Relaxed structures from a DFT study of these cases:
- bis(2,4-dimethylpentadienyl)ruthenium adsorbed on amorphous HfO2 with 6.7 OH per nm²
- the reaction O-H* + Ru(dmpd)2 → O-Ru(dmpd)* + Hdmpd (Ru(dmpd)2 = bis(2,4-dimethylpentadienyl)ruthenium) on amorphous HfO2 with 6.7 OH per nm²
- the reaction Ru(dmpd)2 → Ru(dmpd)* + dmpd* (Ru(dmpd)2 = bis(2,4-dimethylpentadienyl)ruthenium) on amorphous HfO2 with 6.7 OH per nm²

They can include metastable forms and reference structures, such as a clean host or a free molecule. Learned potentials proposed many of the starting structures, and made any amorphous part.

A slab (C7H24Hf28O63Ru), relaxed in r2SCAN+rVV10 with the first 49 atoms held:
123
Lattice="11.0452 0 0 -0.3012 10.8186 0 0 0 35" pbc="T T F"
H 3.936 6.808 6
O 4.146 7.474 6.655
H 0.503 1.544 7.021
H 2.618 3.776 7.006
O 1.034 0.885 7.479
O 1.971 3.436 7.627
H 6.892 8.544 7.691
O 1.544 9.102 7.87
O 9.528 8.735 8.066
Hf 3.057 7.979 8.209
H 4.377 10.627 8.22
O 2.018 6.307 8.3
O 4.565 9.685 8.312
O 6.901 8.256 8.61
Hf -0.088 9.996 8.558
O 10.165 4.413 8.75
Hf 2.333 1.742 8.914
O 4.261 1.958 8.916
Hf 1.026 4.792 8.981
H 6.879 6.044 8.958
O 9.872 0.572 9.287
O 6.962 5.309 9.578
O 7.57 2.533 9.751
Hf 8.725 8.243 9.782
O 1.72 0.124 9.932
Hf 5.617 9.168 10.042
O 1.548 3.061 10.13
Hf 8.717 4.309 10.109
O 3.958 7.954 10.117
Hf 5.618 2.347 10.356
O 9.403 6.454 10.39
O 10.53 9.066 10.431
O 5.564 0.263 10.567
Hf 8.797 1.012 10.78
O 7.66 9.826 10.836
O 0.983 5.385 10.872
O 5.046 4.194 10.951
O 6.887 7.56 10.973
O 9.74 2.813 11.216
Hf 6.206 5.764 11.69
O 1.466 8.172 11.661
Hf 0.732 10.249 11.7
Hf -0.152 6.857 11.828
Hf 0.517 3.438 11.92
O 7.726 4.499 11.956
O 4.279 2.08 12.061
O 6.846 1.814 12.203
Hf 3.387 7.977 12.179
O 5.192 9.052 12.168
O 9.955 0.156 12.266
O 0.977 1.476 12.34
O 4.177 6.115 12.332
O 2.795 10.175 12.549
Hf 5.156 0.304 12.647
O 10.301 5.042 12.606
Hf 7.401 8.708 12.73
Hf 4.026 3.997 12.775
O 9.421 8.09 12.792
O 2.084 3.869 13.15
O 6.762 6.888 13.462
O 6.702 10.458 13.474
Hf 7.48 3.129 13.614
O 5.777 4.27 13.61
O 0.461 9.902 13.734
O 0.399 6.868 13.932
Hf 10.789 1.06 13.991
O -0.075 3.159 14.233
O 3.027 8.104 14.246
O 8.868 1.735 14.254
O 4.428 0.161 14.529
Hf 10.22 5.159 14.593
O 8.274 4.715 14.802
Hf 10.176 8.6 14.757
O 7.968 8.776 14.82
Hf 2.27 10.1 14.76
H 5.776 4.953 14.874
O 3.196 5.174 14.994
Hf 7.917 0.138 15.126
O 1.568 1.223 15.071
O 6.561 1.854 15.052
Hf 1.847 3.317 15.144
O 3.89 2.846 15.243
Hf 7.408 6.735 15.357
Hf 1.946 6.795 15.373
O 9.638 10.524 15.397
O 9.447 6.852 15.638
O 0.747 5.051 15.839
O 5.839 5.403 15.803
O 1.009 8.601 15.878
Hf 4.966 1.347 16.133
Hf 4.215 4.543 16.722
O 3.122 10.708 16.718
O 6.228 10.654 16.66
O 6.402 7.819 16.78
H 6.133 9.689 16.846
H 5.519 7.469 16.941
O 3.1 6.445 17.15
O 2.363 3.553 17.235
H 7.995 1.675 17.382
O 5.201 2.843 17.495
H 2.507 10.784 17.453
H 9.081 3.114 17.582
H 1.691 4.118 17.631
C 8.257 2.539 17.989
H 9.033 4.914 17.978
H 2.997 6.826 18.024
H 7.833 6.228 18.321
C 8.159 5.21 18.548
Ru 6.663 3.753 18.648
O 5.091 5.15 18.56
H 5.372 6.058 18.706
H 7.196 0.386 19.125
C 8.043 2.337 19.381
C 7.638 0.992 19.917
C 7.975 4.834 19.917
H 8.517 0.456 20.289
C 7.988 3.457 20.278
H 6.98 6.657 20.465
H 6.923 1.078 20.738
C 7.515 5.833 20.942
H 7.654 3.232 21.288
H 8.375 6.273 21.457
H 6.863 5.382 21.691

A slab (C7H24Hf28O63Ru), relaxed in r2SCAN+rVV10 with the first 49 atoms held:
123
Lattice="11.0452 0 0 -0.3012 10.8186 0 0 0 35" pbc="T T F"
H 3.936 6.808 6
O 4.146 7.474 6.655
H 0.503 1.544 7.021
H 2.618 3.776 7.006
O 1.034 0.885 7.479
O 1.971 3.436 7.627
H 6.892 8.544 7.691
O 1.544 9.102 7.87
O 9.528 8.735 8.066
Hf 3.057 7.979 8.209
H 4.377 10.627 8.22
O 2.018 6.307 8.3
O 4.565 9.685 8.312
O 6.901 8.256 8.61
Hf -0.088 9.996 8.558
O 10.165 4.413 8.75
Hf 2.333 1.742 8.914
O 4.261 1.958 8.916
Hf 1.026 4.792 8.981
H 6.879 6.044 8.958
O 9.872 0.572 9.287
O 6.962 5.309 9.578
O 7.57 2.533 9.751
Hf 8.725 8.243 9.782
O 1.72 0.124 9.932
Hf 5.617 9.168 10.042
O 1.548 3.061 10.13
Hf 8.717 4.309 10.109
O 3.958 7.954 10.117
Hf 5.618 2.347 10.356
O 9.403 6.454 10.39
O 10.53 9.066 10.431
O 5.564 0.263 10.567
Hf 8.797 1.012 10.78
O 7.66 9.826 10.836
O 0.983 5.385 10.872
O 5.046 4.194 10.951
O 6.887 7.56 10.973
O 9.74 2.813 11.216
Hf 6.206 5.764 11.69
O 1.466 8.172 11.661
Hf 0.732 10.249 11.7
Hf -0.152 6.857 11.828
Hf 0.517 3.438 11.92
O 7.726 4.499 11.956
O 4.279 2.08 12.061
O 6.846 1.814 12.203
Hf 3.387 7.977 12.179
O 5.192 9.052 12.168
O 9.967 0.162 12.258
O 0.988 1.481 12.345
O 4.176 6.119 12.336
O 2.796 10.183 12.549
Hf 5.146 0.299 12.641
O 10.296 5.043 12.599
Hf 7.389 8.692 12.744
Hf 4.028 3.986 12.788
O 9.415 8.098 12.81
O 2.077 3.91 13.142
O 6.763 6.883 13.454
O 6.702 10.458 13.481
Hf 7.488 3.136 13.596
O 5.797 4.282 13.58
O 0.46 9.912 13.736
O 0.412 6.869 13.921
Hf 10.79 1.062 13.987
O 8.865 1.73 14.245
O -0.071 3.157 14.221
O 3.026 8.125 14.253
O 4.438 0.17 14.53
Hf 10.25 5.158 14.584
O 8.295 4.721 14.808
H 5.747 5.006 14.805
Hf 10.178 8.606 14.761
Hf 2.273 10.112 14.761
O 7.92 8.748 14.87
O 3.2 5.221 14.994
Hf 7.897 0.149 15.129
O 1.566 1.231 15.075
O 6.584 1.89 15.088
O 3.902 2.878 15.109
Hf 1.862 3.327 15.129
Hf 7.469 6.668 15.36
Hf 1.943 6.811 15.381
O 9.613 10.52 15.39
O 9.5 6.844 15.63
O 5.826 5.447 15.733
O 0.762 5.045 15.828
O 0.999 8.627 15.872
Hf 4.929 1.431 16.097
Hf 4.225 4.658 16.735
O 6.174 10.691 16.656
O 3.127 10.754 16.715
H 5.914 9.789 16.885
O 2.396 3.562 17.2
O 2.999 6.434 17.192
O 6.863 7.393 17.179
H 2.808 0.039 17.443
O 5.075 2.901 17.504
H 1.715 4.129 17.581
H 7.458 8.008 17.616
H 3.136 6.939 17.995
H 8.326 5.498 18.097
H 5.823 6.174 18.168
H 9.094 3.883 18.387
O 5.281 5.384 18.37
H 7.238 0.99 18.547
H 8.668 2.106 18.603
C 8.3 4.569 18.667
C 7.652 1.916 18.933
Ru 6.438 3.664 18.86
H 7.371 6.799 19.817
C 7.868 4.727 20.025
C 7.198 2.277 20.23
H 5.766 0.684 20.339
C 7.642 6.095 20.605
C 7.406 3.6 20.755
C 6.292 1.364 21.011
H 8.56 6.464 21.071
H 6.851 6.097 21.356
H 5.552 1.92 21.592
H 6.877 0.753 21.706
H 6.909 3.82 21.697

A slab (C14H36Hf28O63Ru), relaxed in r2SCAN+rVV10 with the first 49 atoms held:
142
Lattice="11.0452 0 0 -0.3012 10.8186 0 0 0 35" pbc="T T F"
H 3.936 6.808 6
O 4.146 7.474 6.655
H 0.503 1.544 7.021
H 2.618 3.776 7.006
O 1.034 0.885 7.479
O 1.971 3.436 7.627
H 6.892 8.544 7.691
O 1.544 9.102 7.87
O 9.528 8.735 8.066
Hf 3.057 7.979 8.209
H 4.377 10.627 8.22
O 2.018 6.307 8.3
O 4.565 9.685 8.312
O 6.901 8.256 8.61
Hf -0.088 9.996 8.558
O 10.165 4.413 8.75
Hf 2.333 1.742 8.914
O 4.261 1.958 8.916
Hf 1.026 4.792 8.981
H 6.879 6.044 8.958
O 9.872 0.572 9.287
O 6.962 5.309 9.578
O 7.57 2.533 9.751
Hf 8.725 8.243 9.782
O 1.72 0.124 9.932
Hf 5.617 9.168 10.042
O 1.548 3.061 10.13
Hf 8.717 4.309 10.109
O 3.958 7.954 10.117
Hf 5.618 2.347 10.356
O 9.403 6.454 10.39
O 10.53 9.066 10.431
O 5.564 0.263 10.567
Hf 8.797 1.012 10.78
O 7.66 9.826 10.836
O 0.983 5.385 10.872
O 5.046 4.194 10.951
O 6.887 7.56 10.973
O 9.74 2.813 11.216
Hf 6.206 5.764 11.69
O 1.466 8.172 11.661
Hf 0.732 10.249 11.7
Hf -0.152 6.857 11.828
Hf 0.517 3.438 11.92
O 7.726 4.499 11.956
O 4.279 2.08 12.061
O 6.846 1.814 12.203
Hf 3.387 7.977 12.179
O 5.192 9.052 12.168
O 10.002 0.163 12.217
O 1.013 1.498 12.344
O 4.181 6.128 12.347
Hf 5.209 0.302 12.648
O 10.286 5.049 12.603
O 2.786 10.175 12.565
Hf 4.028 3.956 12.798
O 9.4 8.104 12.805
Hf 7.376 8.737 12.781
O 2.059 4.031 13.149
O 6.755 6.903 13.474
Hf 7.468 3.15 13.584
O 5.793 4.324 13.599
O 6.702 10.472 13.599
O 0.446 9.895 13.72
O 0.382 6.867 13.933
Hf 10.776 1.059 13.952
O 8.839 1.722 14.159
O -0.075 3.154 14.183
O 3.009 8.103 14.263
O 4.452 0.067 14.531
Hf 10.234 5.14 14.59
Hf 10.14 8.586 14.744
Hf 2.231 10.084 14.744
O 3.847 2.808 14.762
O 8.277 4.715 14.802
H 5.779 4.906 14.922
O 7.944 8.727 14.899
O 1.54 1.238 15.051
O 6.509 1.915 15.085
Hf 1.841 3.328 15.084
O 3.225 5.242 15.141
Hf 7.967 0.278 15.31
O 9.635 10.505 15.319
Hf 7.451 6.696 15.352
Hf 1.895 6.822 15.389
O 9.48 6.818 15.652
O 0.771 5.008 15.82
Hf 4.743 1.508 15.919
O 5.875 5.352 15.852
O 0.982 8.631 15.868
H 5.467 9.799 15.883
H 8.61 2.74 16.417
O 5.926 10.423 16.471
H 9.987 1.609 16.649
O 3.324 0.048 16.694
Hf 4.193 4.87 16.881
C 9.026 1.945 17.038
O 6.6 7.595 17.009
O 2.682 3.318 17.087
O 2.906 6.568 17.238
H 2.589 0.303 17.274
H 10.994 0.16 17.405
O 5.23 3.021 17.377
H 6.189 3.141 17.412
H 6.078 6.979 17.567
H 2.104 3.151 17.84
H 7.928 4.148 18.027
H 2.992 7.081 18.044
H 9.118 9.007 18.172
Ru 6.43 9.382 18.224
C 0.507 0.29 18.32
C 9.141 2.4 18.397
O 5 5.768 18.518
H 1.003 10.393 18.501
H 8.567 6.759 18.741
C 8.126 3.432 18.836
C 8.393 9.447 18.859
H 5.637 5.251 19.021
H 5.89 1.089 19.101
H 7.178 2.961 19.119
H 8.707 10.418 19.222
C 0.155 1.148 19.309
C 10.084 2.063 19.343
C 6.604 0.325 19.404
H 3.705 10.597 19.63
H 7.582 0.714 19.659
H 8.472 3.996 19.703
C 8.165 7.058 19.711
C 7.705 8.486 19.678
H 7.362 6.373 19.989
C 5.725 10.029 20.069
H 9.989 2.585 20.292
C 6.465 8.813 20.285
H 3.849 8.98 20.35
H 8.972 6.949 20.442
C 4.249 9.996 20.362
H 1.797 0.441 20.53
C 0.967 1.145 20.583
H 5.908 7.979 20.703
H 1.366 2.139 20.803
H 4.051 10.426 21.35
H 0.338 0.869 21.435

A slab (C14H36Hf28O63Ru), relaxed in r2SCAN+rVV10 with the first 49 atoms held:
142
Lattice="11.0452 0 0 -0.3012 10.8186 0 0 0 35" pbc="T T F"
H 3.936 6.808 6
O 4.147 7.473 6.655
H 0.503 1.544 7.021
H 2.618 3.776 7.005
O 1.034 0.885 7.479
O 1.971 3.436 7.627
H 6.892 8.544 7.691
O 1.544 9.102 7.869
O 9.528 8.735 8.066
Hf 3.057 7.979 8.209
H 4.377 10.627 8.22
O 2.018 6.307 8.3
O 4.565 9.685 8.311
O 6.901 8.257 8.61
Hf -0.088 9.996 8.559
O 10.165 4.413 8.75
Hf 2.333 1.742 8.914
O 4.261 1.958 8.916
Hf 1.026 4.792 8.981
H 6.879 6.044 8.958
O 9.872 0.572 9.287
O 6.962 5.309 9.578
O 7.571 2.533 9.751
Hf 8.725 8.243 9.782
O 1.72 0.124 9.932
Hf 5.617 9.168 10.042
O 1.548 3.061 10.13
Hf 8.717 4.309 10.109
O 3.958 7.954 10.117
Hf 5.618 2.347 10.356
O 9.403 6.454 10.389
O 10.53 9.066 10.431
O 5.564 0.263 10.567
Hf 8.797 1.012 10.78
O 7.66 9.826 10.836
O 0.983 5.385 10.872
O 5.046 4.194 10.951
O 6.887 7.56 10.973
O 9.74 2.813 11.216
Hf 6.206 5.764 11.69
O 1.466 8.172 11.661
Hf 0.733 10.249 11.7
Hf -0.152 6.857 11.828
Hf 0.517 3.438 11.92
O 7.726 4.499 11.956
O 4.279 2.079 12.061
O 6.846 1.814 12.203
Hf 3.387 7.977 12.179
O 5.192 9.052 12.168
O 9.967 0.159 12.256
O 0.985 1.48 12.342
O 4.176 6.113 12.334
Hf 5.148 0.302 12.647
O 10.296 5.037 12.598
O 2.802 10.178 12.55
Hf 7.392 8.696 12.734
Hf 4.028 4 12.774
O 9.415 8.091 12.791
O 2.088 3.87 13.158
O 6.748 6.878 13.464
O 6.705 10.46 13.457
Hf 7.485 3.125 13.601
O 5.776 4.245 13.619
O 0.463 9.908 13.73
O 0.395 6.865 13.92
Hf 10.795 1.063 13.99
O 8.867 1.726 14.237
O -0.068 3.157 14.234
O 3.031 8.114 14.244
O 4.434 0.186 14.535
Hf 10.232 5.154 14.585
O 8.288 4.691 14.825
Hf 10.178 8.596 14.754
O 7.942 8.761 14.827
Hf 2.276 10.109 14.752
H 5.789 4.899 14.922
O 3.206 5.165 15.021
Hf 7.911 0.122 15.113
O 1.564 1.225 15.084
O 6.581 1.863 15.084
Hf 1.868 3.331 15.163
O 3.894 2.834 15.298
Hf 7.418 6.714 15.368
Hf 1.949 6.796 15.369
O 9.63 10.514 15.39
O 9.457 6.842 15.628
O 0.748 5.042 15.832
O 5.87 5.354 15.838
O 0.994 8.612 15.861
Hf 4.976 1.384 16.144
O 6.171 10.558 16.595
O 3.1 10.73 16.717
Hf 4.222 4.623 16.818
H 6.091 9.596 16.776
H 8.549 2.721 16.871
O 6.583 7.707 16.926
O 2.945 6.457 17.145
H 8.034 1.009 17.285
O 2.364 3.563 17.272
H 8.192 4.406 17.332
H 2.71 0.076 17.364
H 5.944 7.214 17.46
C 8.267 2.009 17.632
O 5.213 2.846 17.62
H 1.703 4.168 17.632
H 3.164 6.869 17.984
C 7.706 4.62 18.274
H 7.101 5.52 18.253
H 4.43 9.708 18.449
O 4.783 5.599 18.509
H 3.536 1.665 18.852
C 8.83 1.942 18.934
Ru 6.818 2.836 19.028
H 10.263 0.386 19.104
H 5.348 5.056 19.071
H 8.305 10.632 19.099
C 9.257 0.606 19.474
C 8.316 4.34 19.528
H 5.879 9.524 19.463
C 4.839 9.847 19.453
H 2.872 0.197 19.597
C 3.592 1.006 19.729
C 8.897 3.072 19.787
C 4.963 0.442 19.897
H 4.358 3.349 19.984
H 4.258 9.191 20.112
H 9.031 6.152 20.346
C 5.994 1.09 20.519
C 5.288 3.508 20.506
H 9.277 0.573 20.564
H 3.296 1.61 20.587
C 8.294 5.386 20.604
H 7.324 5.884 20.646
H 6.865 0.479 20.744
H 9.251 2.898 20.799
C 6.071 2.452 21.02
H 5.363 4.461 21.022
H 8.546 4.993 21.588
H 7.757 2.009 22.314
C 6.863 2.635 22.287
H 7.148 3.674 22.436
H 6.236 2.342 23.135

A slab (C7H24Hf28O63Ru), relaxed in r2SCAN+rVV10 with the first 49 atoms held:
123
Lattice="11.0452 0 0 -0.3012 10.8186 0 0 0 35" pbc="T T F"
H 3.936 6.808 6
O 4.147 7.473 6.655
H 0.503 1.544 7.021
H 2.618 3.776 7.005
O 1.034 0.885 7.479
O 1.971 3.436 7.627
H 6.892 8.544 7.691
O 1.544 9.102 7.869
O 9.528 8.735 8.066
Hf 3.057 7.979 8.209
H 4.377 10.627 8.22
O 2.018 6.307 8.3
O 4.565 9.685 8.311
O 6.901 8.257 8.61
Hf -0.088 9.996 8.559
O 10.165 4.413 8.75
Hf 2.333 1.742 8.914
O 4.261 1.958 8.916
Hf 1.026 4.792 8.981
H 6.879 6.044 8.958
O 9.872 0.572 9.287
O 6.962 5.309 9.578
O 7.571 2.533 9.751
Hf 8.725 8.243 9.782
O 1.72 0.124 9.932
Hf 5.617 9.168 10.042
O 1.548 3.061 10.13
Hf 8.717 4.309 10.109
O 3.958 7.954 10.117
Hf 5.618 2.347 10.356
O 9.403 6.454 10.389
O 10.53 9.066 10.431
O 5.564 0.263 10.567
Hf 8.797 1.012 10.78
O 7.66 9.826 10.836
O 0.983 5.385 10.872
O 5.046 4.194 10.951
O 6.887 7.56 10.973
O 9.74 2.813 11.216
Hf 6.206 5.764 11.69
O 1.466 8.172 11.661
Hf 0.733 10.249 11.7
Hf -0.152 6.857 11.828
Hf 0.517 3.438 11.92
O 7.726 4.499 11.956
O 4.279 2.079 12.061
O 6.846 1.814 12.203
Hf 3.387 7.977 12.179
O 5.192 9.052 12.168
O 9.96 0.158 12.261
O 0.981 1.477 12.341
O 4.175 6.114 12.332
Hf 5.154 0.303 12.644
O 10.299 5.041 12.6
O 2.797 10.176 12.551
Hf 7.391 8.699 12.738
Hf 4.028 3.996 12.778
O 9.417 8.092 12.795
O 2.085 3.871 13.149
O 6.751 6.888 13.463
O 6.698 10.458 13.48
Hf 7.488 3.127 13.609
O 5.784 4.262 13.608
O 0.461 9.906 13.734
O 0.404 6.868 13.921
Hf 10.787 1.058 13.988
O -0.076 3.154 14.224
O 3.028 8.113 14.249
O 8.866 1.726 14.252
O 4.426 0.182 14.528
Hf 10.229 5.156 14.586
O 8.285 4.708 14.803
Hf 10.171 8.601 14.756
O 7.95 8.766 14.831
Hf 2.271 10.105 14.758
H 5.804 4.924 14.869
O 3.196 5.193 14.981
Hf 7.91 0.132 15.133
O 1.564 1.225 15.076
O 6.574 1.86 15.076
Hf 1.85 3.313 15.139
O 3.895 2.865 15.221
Hf 7.434 6.714 15.368
Hf 1.936 6.805 15.371
O 9.63 10.521 15.395
O 9.474 6.846 15.623
O 0.754 5.043 15.827
O 5.864 5.377 15.8
O 1.007 8.612 15.872
Hf 4.959 1.371 16.127
Hf 4.209 4.602 16.702
O 6.207 10.649 16.662
O 3.121 10.725 16.72
O 6.629 7.702 16.938
H 6.111 9.704 16.903
O 2.374 3.57 17.229
O 3.004 6.412 17.178
H 2.495 10.814 17.444
O 5.177 2.884 17.491
H 6.088 7.154 17.524
H 1.702 4.158 17.594
H 7.832 1.321 17.832
H 9.038 2.685 17.883
H 9.156 4.513 17.946
H 3.221 7.017 17.889
H 8.101 5.985 18.022
C 8.136 2.254 18.3
C 8.298 4.986 18.412
O 5.199 5.349 18.45
Ru 6.646 3.73 18.64
H 4.751 5.456 19.292
H 6.745 0.468 19.66
C 7.805 2.33 19.678
C 8.018 4.866 19.811
H 7.142 6.811 19.972
C 7.189 1.153 20.384
C 7.847 3.581 20.39
C 7.628 6.074 20.615
H 7.957 0.597 20.932
H 8.516 6.552 21.039
H 6.421 1.461 21.097
H 7.445 3.564 21.4
H 6.955 5.821 21.436
